Relaxed surfaces of Ti4CN2 (Cmcm)

Miller indices refer to the conventional cell with roughly a = 3.0 Å, b = 9.9 Å, c = 10.1 Å. A slab's termination, or an adsorbate's site, needn't be the most stable one. Unless it was free, the lattice is the bulk crystal's, which may come from another functional.

A (001) slab (8 C, 16 N and 32 Ti atoms), relaxed in r2SCAN with the first 32 atoms held:
56
Lattice="2.9987 0 0 0 9.8008 0 0 0 34.8667" pbc="T T F"
C 0 0.992 12.392
Ti 0 4.394 12.392
C 1.499 5.892 12.392
Ti 1.499 9.295 12.392
Ti 1.499 2.193 13.716
Ti 0 7.094 13.716
N 0 3.553 14.253
N 1.499 8.454 14.253
Ti 0 0 14.912
Ti 1.499 4.9 14.912
N 1.499 1.347 15.572
N 0 6.247 15.572
Ti 0 2.707 16.109
Ti 1.499 7.608 16.109
Ti 1.499 0.506 17.433
C 1.499 3.909 17.433
Ti 0 5.407 17.433
C 0 8.809 17.433
Ti 0 2.707 18.757
Ti 1.499 7.608 18.757
N 1.499 1.347 19.295
N 0 6.247 19.295
Ti 0 0 19.954
Ti 1.499 4.9 19.954
N 0 3.553 20.614
N 1.499 8.454 20.614
Ti 1.499 2.193 21.151
Ti 0 7.094 21.151
C 0 0.992 22.475
Ti 0 4.394 22.475
C 1.499 5.892 22.475
Ti 1.499 9.295 22.475
Ti 0 5.263 7.466
C 1.499 3.987 7.88
Ti 0 2.641 8.69
Ti 1.499 7.558 8.697
N 1.499 1.299 9.156
N 0 6.247 9.207
Ti 0 0.07 9.878
Ti 1.499 4.892 9.893
N 0 3.519 10.518
N 1.499 8.446 10.496
Ti 1.499 2.186 11.086
Ti 0 7.127 11.067
Ti 1.499 2.226 23.8
Ti 0 7.086 23.781
N 1.499 8.419 24.348
N 0 3.546 24.371
Ti 1.499 4.97 24.989
Ti 0 9.793 24.973
N 1.499 1.347 25.66
N 0 6.199 25.71
Ti 0 2.658 26.169
Ti 1.499 7.542 26.176
C 0 8.887 26.987
Ti 1.499 0.363 27.401

A (001) slab (4 C, 8 N and 16 Ti atoms), relaxed in r2SCAN with the first 14 atoms held:
28
Lattice="2.9987 0 0 1.4993 4.9004 0 0 0 33.5425" pbc="T T F"
C 2.999 0.992 12.392
Ti 2.999 4.394 12.392
Ti 1.499 2.193 13.716
N 2.999 3.553 14.253
Ti 0 0 14.912
N 1.499 1.347 15.572
Ti 2.999 2.707 16.109
Ti 1.499 0.506 17.433
C 1.499 3.909 17.433
Ti 2.999 2.707 18.757
N 1.499 1.347 19.295
Ti 0 0 19.954
N 2.999 3.553 20.614
Ti 1.499 2.193 21.151
Ti 1.499 0.444 7.459
C 1.499 4.042 7.854
Ti 2.999 2.74 8.628
N 1.499 1.341 9.215
Ti 2.999 0.012 9.904
N 2.999 3.538 10.511
Ti 1.499 2.197 11.064
C 2.999 0.962 22.299
Ti 2.999 4.383 22.476
Ti 1.499 2.154 23.789
N 2.999 3.473 24.359
Ti 1.499 4.804 25.102
N 1.499 1.219 25.75
Ti 2.999 2.499 26.118

A (023) slab (16 C, 32 N and 64 Ti atoms), relaxed in r2SCAN with the first 46 atoms held:
112
Lattice="5.9974 0 0 1.4993 17.8269 0 0 0 25.7871" pbc="T T F"
Ti 1.499 9.214 10.963
Ti 4.498 9.214 10.963
N 2.999 10.64 11.29
N 5.997 10.64 11.29
N 2.999 1.927 11.427
N 5.997 1.927 11.427
C 2.999 7.474 11.376
C 5.997 7.474 11.376
Ti 1.499 12.124 11.508
Ti 4.498 12.124 11.508
N 1.499 4.493 11.588
N 4.498 4.493 11.588
C 2.999 16.773 11.64
C 5.997 16.773 11.64
N 2.999 13.607 11.726
N 5.997 13.607 11.726
Ti 1.499 15.033 12.052
Ti 4.498 15.033 12.052
Ti 2.999 0.181 12.487
Ti 5.997 0.181 12.487
Ti 1.499 2.745 12.64
Ti 4.498 2.745 12.64
Ti 2.999 5.231 12.894
Ti 5.997 5.231 12.894
Ti 1.499 7.716 13.147
Ti 4.498 7.716 13.147
Ti 2.999 10.28 13.3
Ti 5.997 10.28 13.3
Ti 2.999 13.255 13.735
Ti 5.997 13.255 13.735
C 1.499 11.516 14.148
C 4.498 11.516 14.148
N 1.499 14.681 14.061
N 4.498 14.681 14.061
N 1.499 5.968 14.199
N 4.498 5.968 14.199
Ti 2.999 16.165 14.279
Ti 5.997 16.165 14.279
C 2.999 2.987 14.411
C 5.997 2.987 14.411
N 2.999 8.534 14.36
N 5.997 8.534 14.36
N 1.499 17.648 14.498
N 4.498 17.648 14.498
Ti 1.499 1.247 14.824
Ti 4.498 1.247 14.824
Ti 1.502 15.074 7.548
Ti 2.96 17.497 7.662
Ti 6.037 17.498 7.661
Ti 2.999 2.253 7.808
Ti 5.998 2.287 7.82
Ti 2.999 5.252 8.238
Ti 5.997 5.257 8.241
N 1.501 6.556 8.392
N 4.497 6.556 8.39
N 2.991 15.68 8.604
N 6.007 15.68 8.602
N 2.999 0.467 8.759
N 5.998 0.494 8.788
C 1.501 3.307 8.808
C 4.497 3.31 8.806
Ti 2.998 8.028 8.935
Ti 5.998 8.03 8.934
N 1.5 9.519 8.899
N 4.498 9.525 8.9
C 1.5 12.549 9.239
Ti 3 10.945 9.26
Ti 5.997 10.945 9.259
C 4.498 12.484 9.362
Ti 3.02 13.874 9.705
Ti 5.978 13.875 9.705
Ti 4.501 16.482 9.785
Ti 1.499 16.549 9.89
Ti 1.511 1.259 10.078
Ti 4.487 1.258 10.079
Ti 2.999 3.687 10.391
Ti 5.998 3.688 10.396
Ti 1.499 6.225 10.535
Ti 4.498 6.225 10.534
Ti 1.499 4.236 15.252
Ti 4.498 4.236 15.253
Ti 2.998 6.773 15.392
Ti 5.998 6.774 15.396
Ti 1.488 9.202 15.709
Ti 4.509 9.203 15.708
Ti 2.999 11.74 15.897
Ti 5.995 11.807 16.002
Ti 1.478 14.414 16.082
Ti 4.518 14.414 16.082
C 5.997 15.804 16.425
C 2.998 15.739 16.548
Ti 1.498 17.343 16.527
Ti 4.498 17.343 16.528
N 1.499 0.942 16.888
N 4.498 0.937 16.887
Ti 2.998 2.432 16.853
Ti 5.998 2.433 16.852
C 1.498 7.154 16.98
C 4.499 7.152 16.981
N 2.998 9.968 17
N 5.997 9.994 17.028
N 1.507 12.608 17.183
N 4.488 12.608 17.185
N 1.498 3.906 17.395
N 4.499 3.905 17.397
Ti 2.999 5.204 17.546
Ti 5.997 5.209 17.55
Ti 2.998 8.174 17.967
Ti 5.997 8.208 17.979
Ti 1.538 10.791 18.125
Ti 4.458 10.79 18.126
Ti 2.997 13.214 18.239

A (012) slab (10 C, 20 N and 40 Ti atoms), relaxed in r2SCAN with the first 28 atoms held:
70
Lattice="2.9987 0 0 0 22.043 0 0 0 26.4227" pbc="T T F"
C 0 4.374 11.44
Ti 1.499 15.827 11.663
Ti 1.499 18.833 11.72
Ti 0 13.264 11.833
N 0 1.245 11.924
Ti 1.499 10.767 11.894
N 0 20.289 11.864
Ti 1.499 21.788 11.894
Ti 0 8.269 11.955
Ti 1.499 2.7 12.068
Ti 1.499 5.706 12.126
C 0 17.159 12.348
N 1.499 14.228 12.933
N 0 11.663 13.097
C 1.499 8.732 13.682
Ti 0 20.185 13.904
Ti 0 1.148 13.962
N 1.499 2.603 14.106
Ti 0 4.103 14.136
Ti 0 15.124 14.136
Ti 1.499 17.622 14.075
N 1.499 5.602 14.166
Ti 1.499 12.627 14.197
Ti 0 7.057 14.31
Ti 0 10.064 14.367
C 1.499 21.517 14.589
N 0 18.586 15.175
N 1.499 16.02 15.338
Ti 0 4.494 7.593
N 1.499 5.497 8.406
N 0 2.945 8.679
Ti 0 11.54 9.48
Ti 0 14.567 9.51
N 1.499 15.873 9.495
Ti 1.499 8.931 9.618
N 1.499 18.878 9.634
Ti 0 6.309 9.669
C 1.499 21.883 9.709
Ti 0 1.254 9.82
Ti 1.499 3.829 9.753
Ti 0 17.403 9.85
Ti 0 20.329 9.823
C 1.499 12.695 10.317
N 0 9.88 10.641
N 1.499 7.328 10.831
C 0 13.07 16.005
Ti 1.499 2.545 16.11
Ti 1.499 5.429 16.273
Ti 1.499 8.493 16.339
C 0 3.93 16.387
N 0 6.988 16.384
N 0 9.992 16.432
Ti 0 16.972 16.419
Ti 1.499 19.415 16.449
Ti 0 21.997 16.357
Ti 1.499 11.47 16.524
Ti 1.499 14.452 16.61
N 1.499 0.94 17.443
N 0 20.352 17.659
C 1.499 17.553 17.942
Ti 0 7.086 18.355
Ti 0 9.989 18.439
Ti 0 12.884 18.418
Ti 0 1.759 18.523
C 1.499 8.417 18.565
N 1.499 11.418 18.62
Ti 1.499 21.33 18.685
N 1.499 14.402 18.78
Ti 0 15.708 18.762
Ti 0 18.689 18.82

A (130) slab (10 C, 20 N and 40 Ti atoms), relaxed in r2SCAN with the first 22 atoms held:
70
Lattice="6.6518 0 0 0 10.0833 0 0 0 25.0612" pbc="T T F"
Ti 3.198 1.197 10.7
Ti 3.198 3.845 10.7
C 1.299 2.521 10.992
Ti 5.833 2.521 11.084
Ti 6.579 7.562 11.768
C 4.462 7.562 11.86
Ti 2.563 6.238 12.152
Ti 2.563 8.887 12.152
N 0.547 5.701 12.337
N 0.547 9.424 12.337
Ti 5.193 0 12.531
Ti 5.193 5.042 12.531
N 3.186 0.659 12.724
N 3.186 4.382 12.724
Ti 1.17 1.197 12.909
Ti 1.17 3.845 12.909
C 5.923 2.521 13.201
Ti 3.806 2.521 13.293
Ti 4.552 7.562 13.977
C 2.434 7.562 14.069
Ti 0.535 6.238 14.361
Ti 0.535 8.887 14.361
Ti 3.913 7.562 7.433
C 1.836 7.562 7.532
N 4.559 5.683 7.831
N 4.559 9.441 7.831
Ti 6.589 6.265 7.857
Ti 6.589 8.86 7.857
N 0.585 0.666 8.215
N 0.585 4.376 8.215
Ti 2.556 5.093 8.224
Ti 2.556 10.032 8.224
Ti 5.22 1.139 8.553
Ti 5.22 3.903 8.553
C 3.381 2.521 8.736
Ti 1.197 2.521 8.826
Ti 1.961 7.562 9.601
C 6.468 7.562 9.67
Ti 4.591 6.252 9.956
Ti 4.591 8.873 9.956
N 2.568 5.697 10.148
N 2.568 9.428 10.148
Ti 0.569 0.004 10.339
Ti 0.569 5.038 10.339
N 5.213 0.658 10.525
N 5.213 4.384 10.525
N 5.172 5.699 14.536
N 5.172 9.426 14.536
Ti 3.165 5.045 14.722
Ti 3.165 10.08 14.722
N 1.165 0.656 14.914
N 1.165 4.386 14.914
Ti 5.794 1.21 15.105
Ti 5.794 3.831 15.105
C 3.917 2.521 15.392
Ti 1.772 2.521 15.46
Ti 2.537 7.562 16.236
C 0.352 7.562 16.325
Ti 5.165 6.18 16.508
Ti 5.165 8.945 16.508
Ti 1.177 0.051 16.837
Ti 1.177 4.991 16.837
N 3.148 5.707 16.847
N 3.148 9.418 16.847
N 5.826 0.642 17.23
Ti 3.796 1.223 17.204
Ti 3.796 3.818 17.204
N 5.826 4.4 17.23
C 1.897 2.521 17.529
Ti 6.472 2.521 17.628
